Relaxed point defects in Li2IrO3 (C2/m)

Each is one defect in a periodic cell, named by the atoms that it adds and removes. Nearby atoms may have rearranged, and its site needn't be the most stable one. Unless it was free, the lattice is the bulk crystal's, which may come from another functional.

One O vacancy (Ir16Li32O47), relaxed in r2SCAN:
95
Lattice="3.4873 -8.4056 4.8294 3.5708 0 -9.6837 -7.1416 16.8112 19.3674" pbc="T T T"
Li 3.565 0 -9.667
Ir 2.714 1.244 -7.196
Li 4.467 -4.237 -4.804
Li 1.791 2.825 -4.829
O 5.242 -5.611 -3.52
O 2.658 -1.466 -3.492
O 2.658 1.466 -3.492
Ir 3.535 -2.909 -2.42
Li 3.525 0 -2.436
Ir 0.898 1.3 -2.414
Li 0.9 4.204 -2.407
O 1.784 2.736 -1.351
O 4.433 -4.207 -1.151
O 1.787 0 -1.145
Li 2.657 -4.194 0.01
Li 2.681 -1.379 -0.037
Li 2.681 1.379 -0.037
Li 0.042 5.561 0
O 3.498 0 1.132
O 0.866 4.192 1.164
O 3.501 -5.663 1.356
O 3.494 -2.741 1.353
O 0.858 -1.459 1.38
O 0.858 1.459 1.38
Li 1.798 0 2.287
Ir 1.748 -2.893 2.438
Ir 1.748 2.893 2.438
Ir -0.889 7.107 2.423
Ir -0.889 9.704 2.423
O 2.607 -1.441 3.49
O 2.607 1.441 3.49
O 0.025 2.675 3.536
O -0.017 5.665 3.487
O 2.65 -4.197 3.693
Li 3.449 0 4.817
Li -1.747 5.568 4.833
Li -1.76 8.406 4.849
Li -1.747 11.243 4.833
Li 3.43 -5.579 4.886
Li 0.869 -1.454 4.907
Li 0.869 1.454 4.907
Li 0.896 4.237 4.88
O 1.694 0 5.968
O -0.936 4.208 6.006
O 1.723 -2.742 6.192
O 1.723 2.742 6.192
O -0.93 6.942 6.203
O -0.93 9.87 6.203
Li 2.591 -4.225 7.245
Ir -0.035 2.909 7.264
Ir -0.041 5.506 7.272
Ir -2.681 7.11 7.271
Ir -2.681 9.701 7.271
Li -2.671 12.607 7.276
O 0.845 -1.463 8.326
O 0.845 1.463 8.326
O -1.808 5.678 8.352
O -1.808 11.133 8.352
O 0.862 4.207 8.533
O -1.792 8.406 8.539
Li -0.914 4.194 9.693
Li -0.993 7.026 9.711
Li -0.993 9.785 9.711
Li -3.529 11.251 9.684
O -0.102 8.406 10.841
O -2.705 12.619 10.848
O -0.077 2.741 11.036
O -0.07 5.663 11.04
O -2.702 6.936 11.041
O -2.702 9.875 11.041
Ir -1.823 5.498 12.114
Li -1.829 8.406 12.119
Ir -1.823 11.313 12.114
Ir -4.427 15.567 12.171
O -0.938 6.94 13.176
O -0.938 9.871 13.176
O -3.588 11.146 13.171
O -3.546 14.136 13.22
O -0.921 4.197 13.376
O -3.567 8.406 13.38
Li -5.351 13.986 14.538
Li -0.141 5.579 14.57
Li -2.687 7.024 14.554
Li -2.687 9.788 14.554
O -1.836 8.406 15.702
O -4.507 12.603 15.69
O -1.9 5.611 15.847
Li -0.98 4.225 16.929
Li -3.6 8.406 16.914
Ir -3.612 11.306 16.956
Ir -6.244 15.511 16.953
O -2.729 6.946 18.015
O -2.729 9.865 18.015
O -5.357 14.075 18.016
Li -2.124 8.406 19.257
